Relaxed structures from a DFT study of As on Ga's site next to O on As's site in GaAs (F-43m)

They can include metastable forms and reference structures, such as a clean host or a free molecule. Learned potentials proposed many of the starting structures, and made any amorphous part.

A periodic cell (As128Ga127O, charge -1), relaxed in r2SCAN:
256
Lattice="-11.3358 11.3358 11.3358 11.3358 -11.3358 11.3358 11.3358 11.3358 -11.3358" pbc="T T T"
As 9.913 9.944 -7.134
Ga 8.514 8.523 -5.703
Ga 14.159 8.503 -5.695
Ga 11.338 11.327 -5.695
Ga 8.49 14.17 -5.671
As 7.096 4.27 -4.262
As 12.741 4.273 -4.275
As 9.921 7.103 -4.271
As 15.581 7.082 -4.267
As 7.081 9.913 -4.265
As 9.914 12.738 -4.267
Ga 5.689 2.849 -2.835
Ga 11.332 2.851 -2.846
Ga 8.511 5.685 -2.845
Ga 14.17 5.665 -2.841
Ga 5.665 8.494 -2.842
Ga 11.343 8.503 -2.842
Ga 2.831 11.338 -2.831
Ga 8.503 11.322 -2.844
Ga 5.678 14.159 -2.829
Ga 2.862 16.988 -2.84
As 7.1 1.426 -1.416
As 12.74 1.428 -1.419
As 18.427 1.405 -1.36
As 4.224 4.214 -1.408
As 15.584 4.243 -1.418
As 9.919 4.264 -1.42
As 1.421 7.073 -1.414
As 7.074 7.074 -1.418
As 12.755 7.085 -1.42
As 4.252 9.915 -1.42
As 9.916 9.906 -1.419
As 7.094 12.737 -1.417
As 1.416 12.76 -1.417
As 4.273 15.575 -1.411
As 1.477 18.396 -1.417
Ga 11.331 0.021 0.021
Ga 16.965 0.023 0.024
Ga 2.805 2.784 0.037
Ga 8.509 2.845 0.008
Ga 14.151 2.846 0.005
Ga 5.653 5.651 0.002
Ga 11.331 5.681 0.005
Ga 16.992 5.666 0.006
Ga 2.839 8.495 0
Ga 8.493 8.494 0.003
Ga 5.667 11.331 0.003
Ga 11.332 11.323 0.003
Ga 8.514 14.148 0.005
Ga 2.834 14.179 0.002
Ga 19.871 2.79 0.101
As 7.1 -1.416 1.427
As 12.74 -1.42 1.429
As 18.427 -1.361 1.405
As -1.319 1.372 1.372
As 4.285 1.413 1.413
As 9.925 1.447 1.448
As 15.551 1.434 1.434
As 1.395 4.226 1.433
As 7.093 4.26 1.426
As 12.742 4.266 1.426
As 18.404 4.254 1.42
As 4.255 7.081 1.426
As 9.916 7.092 1.428
As 15.579 7.09 1.422
As 1.409 9.915 1.403
As 7.083 9.915 1.424
As 9.924 12.737 1.43
As 4.249 12.753 1.419
As 1.411 15.605 1.41
As 7.106 15.561 1.43
Ga -0.03 19.883 2.728
Ga 2.805 0.036 2.784
Ga 8.509 0.007 2.846
Ga 14.151 0.004 2.846
Ga 19.871 0.1 2.79
Ga -0.094 2.833 2.833
Ga 5.68 2.84 2.84
Ga 16.993 2.843 2.843
Ga 2.826 5.652 2.823
Ga 14.159 5.676 2.848
Ga -0.009 8.492 2.815
Ga 2.82 11.335 2.823
Ga 0 14.186 2.824
Ga 5.673 14.16 2.846
Ga 2.837 17.005 2.832
Ga 5.689 -2.835 2.85
Ga 11.332 -2.847 2.851
Ga 11.33 2.88 2.881
Ga 8.504 5.679 2.858
Ga 5.676 8.497 2.853
Ga 11.333 8.511 2.853
Ga 8.505 11.32 2.853
As 4.224 -1.408 4.215
As 15.584 -1.419 4.244
As 1.395 1.433 4.227
As 4.25 4.249 4.249
As -4.249 7.092 4.248
As 1.401 7.074 4.235
As -1.413 9.92 4.237
As 4.226 9.914 4.241
As 1.412 12.761 4.244
As -1.428 15.646 4.187
As 1.397 18.462 4.186
As 7.096 -4.262 4.271
As 12.741 -4.275 4.273
As 9.919 -1.421 4.264
As 7.093 1.426 4.261
As 12.742 1.425 4.266
As 18.404 1.419 4.254
As -1.434 4.279 4.279
As 9.932 4.318 4.319
As 15.579 4.259 4.259
As 7.102 7.096 4.284
As 12.747 7.092 4.269
As 9.916 9.913 4.28
As 7.081 12.735 4.268
As 4.25 15.583 4.255
Ga -5.631 11.34 5.641
Ga -2.826 14.209 5.63
Ga -0.003 17.035 5.625
Ga 8.511 -2.846 5.685
Ga 14.17 -2.842 5.665
Ga 5.653 0.002 5.651
Ga 11.331 0.004 5.681
Ga 16.992 0.006 5.666
Ga 2.826 2.822 5.653
Ga 14.159 2.847 5.677
Ga 8.504 2.858 5.679
Ga -5.658 5.667 5.668
Ga -0.012 5.679 5.68
Ga 5.665 5.668 5.669
Ga -2.824 8.504 5.661
Ga 2.804 8.496 5.651
Ga 8.53 8.491 5.743
Ga -0.004 11.342 5.658
Ga 5.633 11.331 5.661
Ga 11.343 11.32 5.705
Ga 2.83 14.172 5.672
Ga 5.677 16.984 5.679
Ga 11.311 5.79 5.791
Ga 8.511 14.067 5.761
As -7.021 12.776 7.049
As 9.921 -4.272 7.103
As 15.58 -4.268 7.082
As 1.421 -1.415 7.074
As 7.074 -1.418 7.075
As 12.755 -1.42 7.086
As 4.255 1.426 7.081
As 9.916 1.427 7.093
As 15.579 1.422 7.09
As -4.249 4.248 7.092
As 1.401 4.235 7.075
As 7.102 4.284 7.096
As 12.747 4.268 7.092
As -7.063 7.082 7.083
As -1.416 7.099 7.099
As 4.198 7.062 7.062
As -4.23 9.924 7.076
As 1.405 9.923 7.082
As 7.007 9.887 7.062
As -1.418 12.777 7.061
As 4.241 12.755 7.095
As 7.091 15.558 7.104
As 9.87 12.574 7.227
As 10.013 7.291 7.292
Ga -8.408 11.326 8.42
Ga 8.514 -5.704 8.524
Ga 14.159 -5.695 8.504
Ga 5.666 -2.843 8.494
Ga 11.343 -2.843 8.504
Ga 2.839 -0.001 8.495
Ga 8.493 0.003 8.495
Ga -0.009 2.815 8.492
Ga 5.676 2.852 8.498
Ga 11.333 2.852 8.511
Ga -2.824 5.66 8.504
Ga 2.804 5.651 8.497
Ga 8.53 5.742 8.491
Ga -5.635 8.494 8.494
Ga -0.006 8.515 8.516
Ga 5.601 8.473 8.473
Ga 2.822 11.336 8.506
Ga -2.824 11.351 8.494
Ga 5.684 14.14 8.527
Ga 8.375 11.087 8.684
Ga 11.486 8.886 8.886
O 9.072 9.706 9.706
As 9.913 -7.134 9.945
As 7.081 -4.265 9.913
As 4.252 -1.42 9.916
As 9.916 -1.42 9.907
As 1.409 1.403 9.916
As 7.083 1.424 9.916
As -1.413 4.236 9.92
As 4.226 4.24 9.915
As 9.916 4.279 9.913
As -4.23 7.076 9.925
As 1.405 7.081 9.923
As 7.007 7.061 9.887
As -7.049 9.901 9.901
As -1.418 9.936 9.936
As 4.234 9.921 9.922
As -9.86 12.622 9.895
As 11.371 10.769 10.77
Ga 8.375 8.684 11.088
Ga 11.338 -5.696 11.328
Ga 2.831 -2.831 11.339
Ga 8.503 -2.844 11.322
Ga 5.667 0.002 11.332
Ga 11.332 0.002 11.324
Ga 2.82 2.822 11.336
Ga 8.505 2.852 11.321
Ga -5.631 5.641 11.34
Ga -0.004 5.658 11.342
Ga 5.633 5.66 11.331
Ga 11.343 5.704 11.321
Ga -8.408 8.419 11.326
Ga 2.822 8.505 11.336
Ga -5.649 11.321 11.322
Ga -2.824 8.493 11.352
As 9.87 7.227 12.574
As -9.86 9.895 12.623
As 9.914 -4.267 12.739
As 7.094 -1.417 12.738
As 9.924 1.429 12.738
As 7.081 4.268 12.735
As 1.416 -1.417 12.76
As 4.249 1.419 12.754
As 1.412 4.244 12.762
As -7.021 7.048 12.777
As -1.418 7.061 12.778
As 4.241 7.094 12.756
Ga 8.514 0.004 14.148
Ga 8.511 5.761 14.067
Ga 5.684 8.527 14.14
Ga 8.49 -5.671 14.17
Ga 5.678 -2.829 14.159
Ga 2.834 0.001 14.179
Ga 0 2.824 14.187
Ga 5.673 2.846 14.161
Ga -2.826 5.63 14.209
Ga 2.83 5.672 14.172
As 4.273 -1.412 15.576
As 1.411 1.409 15.605
As 7.106 1.429 15.561
As -1.428 4.187 15.646
As 4.25 4.254 15.584
As 7.091 7.103 15.559
Ga 2.862 -2.841 16.989
Ga 2.837 2.832 17.005
Ga -0.003 5.625 17.035
Ga 5.677 5.678 16.984
As 1.477 -1.418 18.397
As 1.397 4.186 18.462
Ga -0.03 2.728 19.883
